Relaxed structures: P-43m Cu3VS4(100) on Fm-3m SrO(100)

2 cells of Cu3VS4(100) on 4 of SrO(100), with [011] along [011]; the film is strained by −3.6% and −3.6% in the plane and +1.7% along its normal. The learned potential PET-MAD placed the film on the substrate, for up to three pairs of terminations. DFT then relaxed up to 6 Å on each side of the interface, with the rest of the substrate held and the rest of the film rigid, and the same atoms of each slab alone.

The interface (30 Cu, 28 O, 40 S, 28 Sr and 10 V atoms), relaxed in r2SCAN+rVV10:
136
Lattice="7.2816 0 0 0 7.2816 0 0 0 57.6" pbc="T T F"
Sr 0 0 6.834
Sr 3.64 0 6.834
Sr 0 3.641 6.834
Sr 3.64 3.641 6.834
O 1.819 1.816 6.905
O 5.46 1.816 6.905
O 1.819 5.457 6.905
O 5.46 5.457 6.905
O 3.639 0.001 9.385
O 7.28 0.001 9.385
Sr 1.821 1.822 9.384
Sr 5.462 1.822 9.384
O 3.639 3.642 9.385
O 7.28 3.642 9.385
Sr 1.821 5.463 9.384
Sr 5.462 5.463 9.384
Sr 0 0 11.965
Sr 3.641 0 11.965
O 1.82 1.82 11.965
O 5.461 1.82 11.965
Sr 0 3.641 11.965
Sr 3.641 3.641 11.965
O 1.82 5.461 11.965
O 5.461 5.461 11.965
O 0 0 14.54
O 3.641 0 14.54
Sr 1.82 1.82 14.54
Sr 5.461 1.82 14.54
O 0 3.641 14.54
O 3.641 3.641 14.54
Sr 1.82 5.461 14.54
Sr 5.461 5.461 14.54
Sr 0 0 17.114
Sr 3.641 0 17.114
O 1.82 1.82 17.114
O 5.461 1.82 17.114
Sr 0 3.641 17.114
Sr 3.641 3.641 17.114
O 1.82 5.461 17.114
O 5.461 5.461 17.114
Sr 1.82 5.46 19.64
O 3.648 0.007 19.717
O 7.275 0.007 19.717
Sr 1.82 1.82 19.692
Sr 5.461 1.819 19.69
O 3.648 3.632 19.717
O 7.274 3.632 19.717
Sr 5.461 5.46 19.687
O 1.82 1.819 22.136
O 1.82 5.46 22.072
O 5.461 5.461 22.121
O 5.461 1.82 22.23
Sr 0.06 3.701 22.268
Sr 3.58 3.701 22.268
Sr 0.061 7.217 22.267
Sr 3.58 7.217 22.266
Cu 5.46 1.807 24.065
S 0.082 5.428 25.236
S 3.555 5.431 25.236
S 3.673 1.791 25.324
S 7.247 1.788 25.325
V 5.46 1.788 26.648
Cu 3.668 3.656 26.602
Cu 7.255 3.652 26.603
V 1.819 5.429 26.554
Cu 3.663 7.207 26.601
Cu 7.252 7.203 26.601
S 5.458 0.002 27.939
S 5.461 3.573 27.941
S 1.821 3.658 27.887
S 1.817 7.2 27.887
Cu 5.459 1.786 29.331
Cu 1.819 5.429 29.302
S 3.684 1.786 30.716
S 7.233 1.789 30.718
S 0.043 5.427 30.716
S 3.592 5.429 30.718
V 5.458 1.786 32.029
Cu 3.638 3.606 32.029
Cu 7.276 3.608 32.033
V 1.817 5.426 32.029
Cu 3.636 7.249 32.033
Cu 7.279 7.247 32.029
S 5.457 0.013 33.342
S 5.454 3.56 33.342
S 1.817 3.654 33.342
S 1.813 7.201 33.342
Cu 5.458 1.786 34.744
Cu 1.817 5.427 34.744
S 3.684 1.786 36.147
S 7.233 1.789 36.149
S 0.043 5.427 36.147
S 3.592 5.429 36.149
V 5.458 1.786 37.46
Cu 3.638 3.606 37.459
Cu 7.276 3.608 37.464
V 1.817 5.426 37.46
Cu 3.636 7.249 37.464
Cu 7.279 7.247 37.459
S 5.457 0.013 38.773
S 5.454 3.56 38.773
S 1.817 3.654 38.773
S 1.813 7.201 38.773
Cu 5.458 1.786 40.175
Cu 1.817 5.427 40.175
S 3.684 1.786 41.578
S 7.233 1.789 41.58
S 0.043 5.427 41.578
S 3.592 5.429 41.58
V 5.458 1.786 42.891
Cu 3.638 3.606 42.89
Cu 7.276 3.608 42.895
V 1.817 5.426 42.891
Cu 3.636 7.249 42.895
Cu 7.279 7.247 42.89
S 5.457 0.013 44.204
S 5.454 3.56 44.204
S 1.817 3.654 44.204
S 1.813 7.201 44.204
Cu 5.459 1.788 45.618
Cu 1.814 5.428 45.586
S 3.682 1.784 47.03
S 7.235 1.782 47.026
S 0.042 5.423 46.988
S 3.592 5.428 46.985
Cu 3.674 3.634 48.323
Cu 7.251 3.626 48.327
V 1.819 5.423 48.263
Cu 3.671 7.22 48.329
Cu 7.247 7.22 48.323
V 5.46 1.783 48.366
S 1.821 3.61 49.62
S 1.815 7.239 49.617
S 5.458 0.058 49.669
S 5.458 3.507 49.667
Cu 1.807 5.425 50.781

The strained slab of P-43m Cu3VS4(100) alone (30 Cu, 40 S and 10 V atoms), relaxed in r2SCAN+rVV10:
80
Lattice="7.2816 0 0 0 7.2816 0 0 0 40.32" pbc="T T F"
Cu 5.457 1.786 6.842
S 3.642 1.789 8.001
S 7.272 1.785 8.001
S 0.078 5.426 7.954
S 3.551 5.431 7.95
V 1.816 5.428 9.25
Cu 3.667 3.647 9.289
Cu 7.254 3.639 9.293
Cu 3.661 7.215 9.291
Cu 7.249 7.212 9.293
V 5.457 1.787 9.352
S 5.455 0.003 10.631
S 1.82 3.648 10.587
S 5.459 3.571 10.631
S 1.815 7.207 10.588
Cu 5.46 1.787 12.024
Cu 1.819 5.427 11.996
S 3.685 1.783 13.413
S 7.234 1.786 13.414
S 0.044 5.424 13.413
S 3.593 5.426 13.414
V 5.459 1.782 14.725
Cu 3.639 3.603 14.725
Cu 7.277 3.605 14.729
V 1.818 5.423 14.725
Cu 3.636 7.246 14.729
Cu 7.28 7.244 14.725
S 5.458 0.01 16.038
S 5.455 3.557 16.038
S 1.818 3.651 16.038
S 1.814 7.198 16.038
Cu 5.459 1.783 17.441
Cu 1.818 5.424 17.441
S 3.685 1.783 18.844
S 7.234 1.786 18.845
S 0.044 5.424 18.844
S 3.593 5.426 18.845
V 5.459 1.782 20.156
Cu 3.639 3.603 20.156
Cu 7.277 3.605 20.16
V 1.818 5.423 20.156
Cu 3.636 7.246 20.16
Cu 7.28 7.244 20.156
S 5.458 0.01 21.469
S 5.455 3.557 21.469
S 1.818 3.651 21.469
S 1.814 7.198 21.469
Cu 5.459 1.783 22.872
Cu 1.818 5.424 22.872
S 3.685 1.783 24.275
S 7.234 1.786 24.276
S 0.044 5.424 24.275
S 3.593 5.426 24.276
V 5.459 1.782 25.587
Cu 3.639 3.603 25.587
Cu 7.277 3.605 25.591
V 1.818 5.423 25.587
Cu 3.636 7.246 25.591
Cu 7.28 7.244 25.587
S 5.458 0.01 26.9
S 5.455 3.557 26.9
S 1.818 3.651 26.9
S 1.814 7.198 26.9
Cu 5.46 1.785 28.314
Cu 1.815 5.425 28.282
S 3.683 1.781 29.726
S 7.236 1.779 29.723
S 0.043 5.42 29.684
S 3.593 5.425 29.681
Cu 3.675 3.631 31.019
Cu 7.252 3.623 31.023
V 1.82 5.42 30.959
Cu 3.672 7.216 31.025
Cu 7.248 7.217 31.02
V 5.46 1.78 31.062
S 1.822 3.607 32.317
S 1.815 7.236 32.313
S 5.459 0.055 32.366
S 5.459 3.504 32.363
Cu 1.808 5.422 33.477
